Relaxed surfaces of Ca18Mg5PtO24 (P-1)

Miller indices refer to the conventional cell with roughly a = 7.3 Å, b = 8.9 Å, c = 9.8 Å, alpha = 77.1°, beta = 98.2°, gamma = 90.8°. A slab's termination, or an adsorbate's site, needn't be the most stable one. Unless it was free, the lattice is the bulk crystal's, which may come from another functional.

A (012) slab (54 Ca, 15 Mg, 72 O and 3 Pt atoms), relaxed in r2SCAN with the first 48 atoms held:
144
Lattice="7.3395 0 0 1.0638 18.1466 0 0 0 26.9215" pbc="T T F"
O 4.444 1.283 12.146
O 1.149 10.75 12.137
O 7.4 7.462 12.17
Ca 6.516 9.694 12.249
O 4.088 16.476 12.223
Ca 2.251 0.563 12.251
Ca 6.653 2.077 12.271
O 1.477 2.796 12.32
Ca 3.682 3.485 12.275
O 5.903 4.359 12.31
Ca 0.786 5.124 12.3
Ca 4.994 6.609 12.322
Pt 2.085 8.151 12.285
Ca 3.385 11.179 12.27
O 5.607 11.943 12.26
Ca 7.829 12.818 12.295
O 2.693 13.507 12.251
Ca 4.857 14.225 12.299
Ca 1.92 15.74 12.319
Ca 6.287 17.225 12.285
O 1.146 17.973 12.347
O 3.022 5.553 12.433
O 4.11 8.841 12.4
O 7.066 15.02 12.424
O 2.231 8.048 14.413
Mg 2.908 5.725 14.528
Ca 7.301 7.349 14.55
Ca 1.334 10.365 14.483
O 2.146 0.593 14.575
Ca 4.433 1.326 14.598
O 6.724 2.105 14.572
Mg 1.479 2.835 14.599
O 3.573 3.565 14.626
Ca 5.864 4.344 14.599
O 0.813 5.077 14.623
O 5.007 6.619 14.592
Mg 4.292 8.781 14.577
O 6.387 9.539 14.551
O 3.492 11.083 14.578
Ca 5.681 11.908 14.599
O 7.87 12.733 14.619
O 4.974 14.278 14.647
Mg 7.07 15.036 14.62
Ca 4.06 16.467 14.648
O 6.355 17.198 14.606
Ca 2.688 13.451 14.714
Mg 1.114 18.092 14.669
O 1.791 15.768 14.784
Pt 2.205 0.607 7.512
Ca 6.642 2.072 7.538
O 1.502 2.662 7.543
O 1.212 18.048 7.541
Ca 3.647 3.528 7.582
O 5.855 4.35 7.575
O 5.631 11.994 7.646
O 7.015 15.045 7.626
Ca 1.913 15.815 7.581
Ca 6.161 17.299 7.592
O 4.248 1.287 7.743
Ca 0.683 5.184 7.66
O 2.858 5.914 7.71
Ca 5.047 6.654 7.675
O 4.227 8.934 7.711
Ca 6.437 9.7 7.698
Ca 3.421 11.228 7.685
Ca 7.847 12.754 7.651
Ca 4.833 14.242 7.651
Ca 2.042 8.205 7.784
O 1.26 10.464 7.848
O 2.675 13.526 7.752
O 3.994 16.7 7.76
O 7.241 7.423 7.858
O 6.551 2.011 9.846
Mg 4.382 1.217 9.945
Ca 1.538 2.711 9.906
O 3.676 3.522 9.884
Ca 5.866 4.319 9.949
O 0.727 5.063 9.921
O 3.356 11.201 9.95
O 7.921 12.779 9.916
Mg 2.662 13.612 9.939
O 4.76 14.264 9.922
Ca 7.033 15.032 9.942
O 1.992 15.712 9.934
O 6.187 17.258 9.887
Ca 1.202 17.995 9.904
O 5.151 6.722 9.987
Mg 7.203 7.535 9.989
Ca 4.198 8.932 10.036
O 6.495 9.667 9.964
Mg 1.26 10.637 10.024
Ca 5.618 11.986 9.966
Mg 4.057 16.615 9.967
O 2.397 0.478 10.113
Ca 2.862 5.852 10.063
O 1.941 8.185 10.154
O 7.252 0.136 16.846
O 2.887 5.857 16.841
Ca 2.144 8.045 16.842
O 4.322 8.794 16.802
O 7.249 14.995 16.839
Ca 2.15 0.588 16.943
Ca 6.574 2.203 16.939
O 1.446 2.891 16.863
Ca 3.611 3.6 16.94
Ca 0.716 5.099 16.91
Ca 5.067 6.597 16.895
O 7.284 7.355 16.923
Ca 6.511 9.59 16.904
O 1.349 10.283 16.928
Ca 3.574 10.961 16.897
Ca 7.99 12.663 16.935
Ca 4.888 14.082 16.946
Pt 1.938 15.71 16.902
Ca 6.339 17.234 16.919
O 4.37 1.321 16.952
O 5.82 4.407 16.98
O 5.785 11.861 17.002
O 2.901 13.023 16.997
O 3.97 16.353 17
Mg 7.271 7.286 19.038
Mg 1.392 10.111 19.024
Mg 2.811 13.007 19.018
O 2.072 15.804 19.002
Mg 4.154 16.086 19.037
Mg 5.813 4.435 19.081
O 0.558 5.248 19.227
O 5.198 6.626 19.222
O 2.032 8.126 19.162
O 6.657 9.572 19.222
O 8.064 12.72 19.235
O 4.746 14.08 19.229
Ca 7.26 14.93 19.212
O 6.107 17.017 19.214
Ca 1.155 18.023 19.166
O 2.121 0.796 19.26
Ca 4.348 1.372 19.322
O 6.518 2.292 19.272
Ca 1.372 2.955 19.331
O 3.725 3.746 19.269
Ca 2.884 5.892 19.301
Ca 4.363 8.828 19.31
O 3.413 11.007 19.253
Ca 5.834 11.852 19.314

A (11-1) slab (54 Ca, 15 Mg, 72 O and 3 Pt atoms), relaxed in r2SCAN:
144
Lattice="11.4503 0 0 2.2167 11.359 0 0 0 31.2593" pbc="T T F"
O 10.793 3.933 7.541
Mg 9.266 4.889 8.208
O 7.65 6.223 8.283
Ca 10.382 1.853 8.369
O 0.529 0.331 8.472
Ca 5.802 7.693 8.674
O 8.498 3.335 9.237
Ca 12.005 4.525 9.171
Ca 6.568 4.522 9.333
O 4.067 9.008 9.33
Mg 2.313 10.14 9.543
O 9.337 0.223 9.779
O 4.796 5.935 9.755
Ca 1.787 1.126 9.908
O 10.243 5.666 9.898
Ca 7.557 1.509 10.125
Ca 8.532 7.102 10.122
Ca 2.952 7.233 10.227
O 11.579 2.652 10.371
O 5.605 2.735 10.533
O 6.696 8.568 10.649
O 12.676 8.641 10.611
Ca 10.74 9.844 10.852
Ca 3.832 4.072 10.996
Mg 9.327 4.105 11.006
Pt 5.027 9.796 10.965
O 1.859 5.313 11.072
O 7.586 5.35 11.296
O 3.197 10.82 11.326
O 8.804 11.071 11.419
Ca 10.42 0.993 11.607
Ca 11.474 6.689 11.566
Ca 4.721 0.941 11.665
Ca 5.7 6.709 11.777
O 9.536 8.097 11.956
O 2.863 2.21 12.113
O 8.612 2.381 12.158
O 3.658 7.78 12.259
Mg 7.863 9.431 12.305
Ca 0.896 3.493 12.377
Ca 6.673 3.574 12.586
Mg 2.041 9.139 12.55
O 10.451 4.768 12.796
O 5.982 10.442 12.754
O 11.692 10.511 12.839
O 4.686 4.725 12.967
Ca 1.807 0.423 13.246
Ca 8.628 6.246 13.201
Ca 7.542 0.533 13.306
Ca 2.812 6.063 13.356
O 11.297 1.77 13.634
O 6.667 7.363 13.714
O 12.461 7.459 13.696
O 5.585 1.841 13.831
Mg 9.462 3.173 13.994
Ca 4.8 8.673 14.027
Ca 10.595 8.752 14.02
Mg 3.725 2.976 14.132
O 7.857 4.516 14.273
O 8.673 10.033 14.338
O 1.938 4.197 14.431
O 2.89 9.931 14.416
Ca 11.424 5.601 14.81
Ca 12.546 11.327 14.804
Ca 5.757 5.516 14.862
Ca 6.819 11.309 14.908
O 9.602 6.922 15.229
O 2.76 1.259 15.27
O 8.398 1.464 15.301
O 3.729 6.88 15.299
Ca 0.83 2.502 15.63
Pt 6.556 2.502 15.63
Mg 1.939 8.181 15.63
Ca 7.664 8.181 15.63
O 4.713 3.539 15.958
O 10.351 3.745 15.989
O 5.726 9.441 16.03
O 11.598 9.482 15.96
Ca 8.508 5.053 16.351
Ca 3.903 10.761 16.449
Ca 9.57 10.847 16.397
Ca 2.781 5.035 16.456
O 11.174 0.807 16.829
O 12.438 6.432 16.843
O 6.654 6.329 16.921
O 5.254 0.488 16.986
Mg 9.386 2.027 17.127
Ca 4.733 7.611 17.239
Ca 10.528 7.689 17.233
Mg 3.649 1.83 17.265
O 7.526 3.163 17.428
O 8.661 8.999 17.545
O 1.814 3.233 17.625
O 2.867 8.903 17.563
Ca 12.515 10.299 17.903
Ca 5.569 4.47 17.953
Ca 11.304 4.58 18.014
Ca 6.7 10.117 18.058
O 8.425 0.279 18.292
O 3.636 5.852 18.42
O 2.66 0.236 18.463
O 9.346 5.92 18.505
Ca 6.438 1.429 18.674
Mg 1.836 7.223 18.709
Ca 0.765 1.511 18.882
Mg 7.464 6.932 18.954
O 11.67 8.583 19.001
O 4.499 2.623 19.102
O 10.248 2.793 19.147
O 5.792 8.266 19.303
Ca 9.628 9.654 19.482
Ca 8.39 4.062 19.595
Ca 2.691 4.01 19.652
Ca 3.853 9.673 19.693
O 6.524 5.291 19.84
O 12.131 5.542 19.933
O 7.742 11.012 19.963
O 13.469 11.05 20.187
Mg 3.784 0.898 20.253
Ca 9.279 0.931 20.264
Pt 10.3 6.566 20.294
Ca 4.588 6.519 20.407
O 2.652 7.721 20.648
O 8.632 7.794 20.611
O 7.506 2.269 20.726
O 1.532 2.351 20.888
Ca 12.376 9.13 21.032
Ca 5.554 3.495 21.134
Ca 6.796 9.261 21.137
Ca 11.324 3.877 21.352
O 5.084 10.697 21.361
O 3.774 4.78 21.48
O 10.532 10.428 21.505
Mg 1.565 6.222 21.716
Ca 6.543 0.481 21.927
O 11.26 7.354 21.929
O 4.613 1.668 22.022
Ca 1.107 0.478 22.088
Ca 9.526 8.67 22.586
O 1.132 4.672 22.788
Ca 2.729 3.15 22.89
O 7.678 10.14 22.976
Mg 3.845 0.115 23.051
O 2.318 1.071 23.718

A (001) slab (36 Ca, 10 Mg, 48 O and 2 Pt atoms), relaxed in r2SCAN with the first 62 atoms held:
96
Lattice="7.3395 0 0 -0.1487 8.8242 0 0 0 35.56" pbc="T T F"
O 2.379 7.637 11.725
O 6.052 3.393 11.869
Ca 0.11 7.113 12.208
Ca 3.83 2.63 12.297
O 5.155 6.513 12.627
O 1.626 2.067 12.697
Ca 6.802 1.43 13.032
Mg 3.057 5.719 13.041
O 4.592 0.688 13.342
O 0.961 5.217 13.462
Ca 2.399 0.13 13.809
Ca 6.013 4.58 13.826
O 3.722 3.931 14.256
O 0.083 8.377 14.277
Mg 1.628 3.295 14.617
Ca 5.223 7.707 14.617
O 6.873 2.659 14.977
O 3.024 7.037 14.956
Ca 4.582 2.01 15.408
Ca 0.856 6.461 15.424
O 2.294 1.373 15.772
O 6.003 5.902 15.891
Mg 0.199 0.871 16.192
Ca 3.793 5.161 16.201
O 1.63 4.523 16.537
O 5.44 0.077 16.607
Ca 6.765 3.96 16.936
Ca 2.997 8.301 17.026
O 4.543 3.197 17.365
O 0.727 7.778 17.509
Ca 2.321 2.552 17.774
Mg 6.006 7.068 17.753
O 0.085 2.116 17.886
O 3.91 6.436 18.173
Ca 5.453 1.276 18.534
Ca 1.624 5.768 18.664
O 6.806 5.107 18.959
O 3.047 0.629 19.11
Ca 4.617 4.393 19.374
Pt 0.873 8.806 19.374
O 6.187 8.158 19.638
O 2.428 3.68 19.789
Ca 0.271 3.019 20.085
Ca 3.781 7.511 20.214
O 5.324 2.351 20.576
O 1.809 6.671 20.863
Mg 3.228 1.719 20.996
Ca 6.913 6.235 20.975
O 1.167 1.009 21.24
O 4.691 5.59 21.384
Ca 6.237 0.486 21.723
Ca 2.469 4.827 21.813
O 3.794 8.71 22.142
O 0.265 4.264 22.212
Ca 5.441 3.626 22.548
Mg 1.695 7.916 22.557
O 3.231 2.885 22.857
O 6.94 7.413 22.977
Ca 1.038 2.326 23.325
Ca 4.652 6.777 23.341
O 6.21 1.75 23.793
O 2.361 6.128 23.772
Ca 4.097 6.116 7.862
O 2.049 5.351 8.227
O 5.415 4.391 8.564
Mg 0.18 4.617 8.734
Ca 3.051 3.431 9.233
O 0.843 2.824 9.445
O 4.11 7.17 9.697
Ca 6.02 2.054 9.9
Pt 2.143 6.592 9.948
O 3.818 1.515 10.252
O 0.215 5.822 10.305
Ca 1.66 0.716 10.485
Ca 5.227 5.354 10.721
O 6.706 0.227 11.064
O 3.178 4.47 11.274
Mg 4.485 8.375 11.369
Ca 0.956 3.959 11.555
Mg 0.275 5.52 24.043
Ca 3.983 1.067 24.248
O 1.803 0.273 24.344
O 5.496 4.93 24.498
Ca 3.153 4.166 24.89
Ca 6.851 8.618 24.91
O 0.826 3.786 25.158
O 4.626 7.924 25.34
Mg 6.175 3.26 25.459
Ca 2.408 7.387 25.651
O 4.34 2.545 25.964
O 0.248 6.709 26.044
Ca 5.394 6.134 26.469
O 3.202 5.262 27.015
Ca 0.929 4.873 27.088
O 6.228 4.182 27.461
Ca 4.283 3.468 27.833

A (100) slab (36 Ca, 10 Mg, 48 O and 2 Pt atoms), relaxed in r2SCAN with the first 42 atoms held:
96
Lattice="8.8255 0 0 2.2194 9.6072 0 0 0 29.552" pbc="T T F"
Ca 5.399 3.792 11.739
Ca 2.096 8.596 11.739
O 1.071 0.966 12.109
O 6.591 5.751 12.101
Ca 2.259 2.907 12.36
Ca 7.79 7.656 12.399
O 6.647 0.086 12.571
O 3.581 4.952 12.657
Mg 4.746 6.792 12.936
Ca 7.921 2.02 12.98
O 9.149 3.933 13.338
O 5.833 8.632 13.394
Ca 1.626 5.886 13.523
Ca 4.767 1.101 13.602
O 6.032 3.152 13.881
O 2.772 7.881 13.862
Mg 7.35 5.049 14.135
Ca 1.679 0.253 14.264
O 8.597 6.74 14.277
O 2.857 2.23 14.586
Ca 4.102 4.185 14.774
Ca 9.497 8.891 14.778
O 5.421 6.264 14.955
O 8.521 1.388 15.087
Mg 0.924 3.287 15.373
Pt 6.447 8.09 15.373
O 2.152 5.185 15.66
O 5.253 0.309 15.792
Ca 6.571 2.388 15.973
Ca 3.396 7.29 15.969
O 7.817 4.343 16.161
Ca 8.995 6.32 16.483
O 4.296 9.44 16.47
Mg 3.324 1.524 16.612
O 4.642 3.422 16.866
O 10.121 8.299 16.885
Ca 5.907 5.472 17.145
Ca 0.222 0.687 17.224
O 1.525 2.64 17.408
O 7.06 7.548 17.353
Ca 2.753 4.553 17.767
Mg 8.147 9.388 17.811
Ca 7.272 0.755 7.608
O 8.46 2.638 7.86
O 5.594 7.645 7.937
Mg 9.555 4.416 8.401
O 1.905 6.119 8.372
Pt 6.738 9.126 8.4
Ca 3.518 8.224 8.585
Ca 6.581 3.504 8.713
O 5.46 1.397 8.752
O 7.878 5.317 9.131
O 2.394 0.79 9.174
Ca 9.082 7.319 9.197
O 10.393 9.283 9.298
Mg 3.667 2.374 9.506
O 4.675 4.267 9.623
Ca 0.464 1.689 9.809
Ca 5.956 6.382 9.77
O 1.606 3.624 10.157
Ca 2.861 5.519 10.337
O 7.339 8.656 10.254
Mg 6.043 0.905 10.695
O 7.233 2.614 10.828
O 4.109 7.495 10.82
Ca 5.197 9.482 11.13
Ca 8.512 4.679 11.206
O 9.72 6.666 11.366
O 4.215 1.801 11.451
O 7.1 1.642 18.115
O 4.008 6.459 18.087
Ca 8.459 3.684 18.319
Ca 5.143 8.51 18.308
O 4.108 0.832 18.622
O 9.622 5.604 18.735
Ca 5.252 2.784 18.991
Ca 1.913 7.593 19.077
O 6.392 4.755 19.366
O 3.131 9.529 19.539
Ca 2.101 1.881 19.726
O 8.764 8.736 19.707
Ca 7.676 6.643 19.897
Mg 4.525 5.907 20.006
Ca 7.783 0.991 20.22
O 3.463 3.863 20.157
O 8.982 2.919 20.388
O 5.703 7.688 20.42
Ca 6.969 9.605 20.739
Ca 1.403 4.996 20.949
O 2.955 6.693 20.99
Mg 7.342 3.867 21.068
O 6.049 2.253 21.22
Ca 4.001 8.603 21.455
O 3.031 1.046 21.711
O 8.208 5.451 21.667
Ca 4.124 2.864 22.045
